Relaxed crystal structures

NaSiAsS (Amm2), relaxed in r2SCAN+rVV10:
{"group": "Amm2", "cell": {"a": 3.627, "b": 3.641, "c": 12.987}, "sites": [["Si", "2a", 0, 0, 0], ["As", "2a", 0, 0, 0.6091], ["S", "2b", 0.5, 0, 0.8968], ["Na", "2b", 0.5, 0, 0.2326]]}

Ca4YAsS4 (Immm), relaxed in r2SCAN+rVV10:
{"group": "Immm", "cell": {"a": 4.05, "b": 20.192, "c": 5.687}, "sites": [["Y", "2a", 0, 0, 0], ["As", "2c", 0.5, 0.5, 0], ["Ca", "4g", 0, 0.2004, 0], ["Ca", "4g", 0, 0.3983, 0], ["S", "4h", 0, 0.2029, 0.5], ["S", "4h", 0, 0.4021, 0.5]]}

NaCa2Y2AsS4 (C2/m), relaxed in r2SCAN+rVV10:
{"group": "C2/m", "cell": {"a": 13.286, "b": 4.018, "c": 9.919, "beta": 119.77}, "sites": [["As", "2a", 0, 0, 0], ["Na", "2c", 0, 0, 0.5], ["Y", "4i", 0.4061, 0, 0.1089], ["Ca", "4i", 0.2065, 0, 0.31], ["S", "4i", 0.7985, 0, 0.1867], ["S", "4i", 0.5997, 0, 0.3932]]}

NaCa2Y2AsS4 (C2/m), relaxed in r2SCAN+rVV10:
{"group": "C2/m", "cell": {"a": 13.463, "b": 4.018, "c": 9.816, "beta": 119.79}, "sites": [["As", "2a", 0, 0, 0], ["Na", "2c", 0, 0, 0.5], ["Ca", "4i", 0.4008, 0, 0.1078], ["Y", "4i", 0.1976, 0, 0.296], ["S", "4i", 0.7957, 0, 0.2045], ["S", "4i", 0.6119, 0, 0.4029]]}

LiCa2Y2AsS4 (C2/m), relaxed in r2SCAN+rVV10:
{"group": "C2/m", "cell": {"a": 13.259, "b": 4.003, "c": 9.756, "beta": 119.86}, "sites": [["As", "2a", 0, 0, 0], ["Li", "2c", 0, 0, 0.5], ["Ca", "4i", 0.3993, 0, 0.1073], ["Y", "4i", 0.1978, 0, 0.299], ["S", "4i", 0.8009, 0, 0.2133], ["S", "4i", 0.6075, 0, 0.4045]]}

NaCa2Lu2AsS4 (C2/m), relaxed in r2SCAN:
{"group": "C2/m", "cell": {"a": 13.45, "b": 3.972, "c": 9.722, "beta": 120.05}, "sites": [["As", "2a", 0, 0, 0], ["Na", "2c", 0, 0, 0.5], ["Ca", "4i", 0.4009, 0, 0.1093], ["Lu", "4i", 0.1964, 0, 0.2957], ["S", "4i", 0.7935, 0, 0.2074], ["S", "4i", 0.6157, 0, 0.4045]]}

NaY2Mg2AsS4 (C2/m), relaxed in r2SCAN:
{"group": "C2/m", "cell": {"a": 12.906, "b": 3.912, "c": 9.574, "beta": 118.63}, "sites": [["As", "2a", 0, 0, 0], ["Na", "2c", 0, 0, 0.5], ["Mg", "4i", 0.4027, 0, 0.0942], ["Y", "4i", 0.2035, 0, 0.2939], ["S", "4i", 0.8014, 0, 0.1885], ["S", "4i", 0.6074, 0, 0.3968]]}

NaSr2Y2AsS4 (C2/m), relaxed in r2SCAN:
{"group": "C2/m", "cell": {"a": 14.002, "b": 4.129, "c": 10.077, "beta": 120.5}, "sites": [["As", "2a", 0, 0, 0], ["Na", "2c", 0, 0, 0.5], ["Sr", "4i", 0.3999, 0, 0.1132], ["Y", "4i", 0.195, 0, 0.2975], ["S", "4i", 0.7924, 0, 0.2155], ["S", "4i", 0.6177, 0, 0.4069]]}

NaBa2La2AsS4 (C2/m), relaxed in r2SCAN:
{"group": "C2/m", "cell": {"a": 14.73, "b": 4.397, "c": 10.731, "beta": 120.94}, "sites": [["As", "2a", 0, 0, 0], ["Na", "2c", 0, 0, 0.5], ["Ba", "4i", 0.3992, 0, 0.1129], ["La", "4i", 0.1975, 0, 0.3003], ["S", "4i", 0.7947, 0, 0.2224], ["S", "4i", 0.6176, 0, 0.4043]]}

NaCa2Lu2AsSe2S2 (C2/m), relaxed in r2SCAN+rVV10:
{"group": "C2/m", "cell": {"a": 13.555, "b": 4.009, "c": 9.839, "beta": 119.62}, "sites": [["As", "2a", 0, 0, 0], ["Na", "2c", 0, 0, 0.5], ["Ca", "4i", 0.399, 0, 0.1056], ["Lu", "4i", 0.1955, 0, 0.2869], ["S", "4i", 0.7919, 0, 0.2031], ["Se", "4i", 0.6121, 0, 0.4054]]}

LiLu2Mg2AsS4 (C2/m), relaxed in r2SCAN:
{"group": "C2/m", "cell": {"a": 12.586, "b": 3.821, "c": 9.342, "beta": 118.54}, "sites": [["As", "2a", 0, 0, 0], ["Li", "2c", 0, 0, 0.5], ["Mg", "4i", 0.4021, 0, 0.0985], ["Lu", "4i", 0.2013, 0, 0.2971], ["S", "4i", 0.8039, 0, 0.1992], ["S", "4i", 0.6045, 0, 0.4024]]}

LiMg2Sc2AsS4 (C2/m), relaxed in r2SCAN+rVV10:
{"group": "C2/m", "cell": {"a": 12.403, "b": 3.732, "c": 9.114, "beta": 119.32}, "sites": [["As", "2a", 0, 0, 0], ["Li", "2c", 0, 0, 0.5], ["Mg", "4i", 0.3999, 0, 0.1021], ["Sc", "4i", 0.1987, 0, 0.2975], ["S", "4i", 0.8013, 0, 0.2033], ["S", "4i", 0.6071, 0, 0.4026]]}
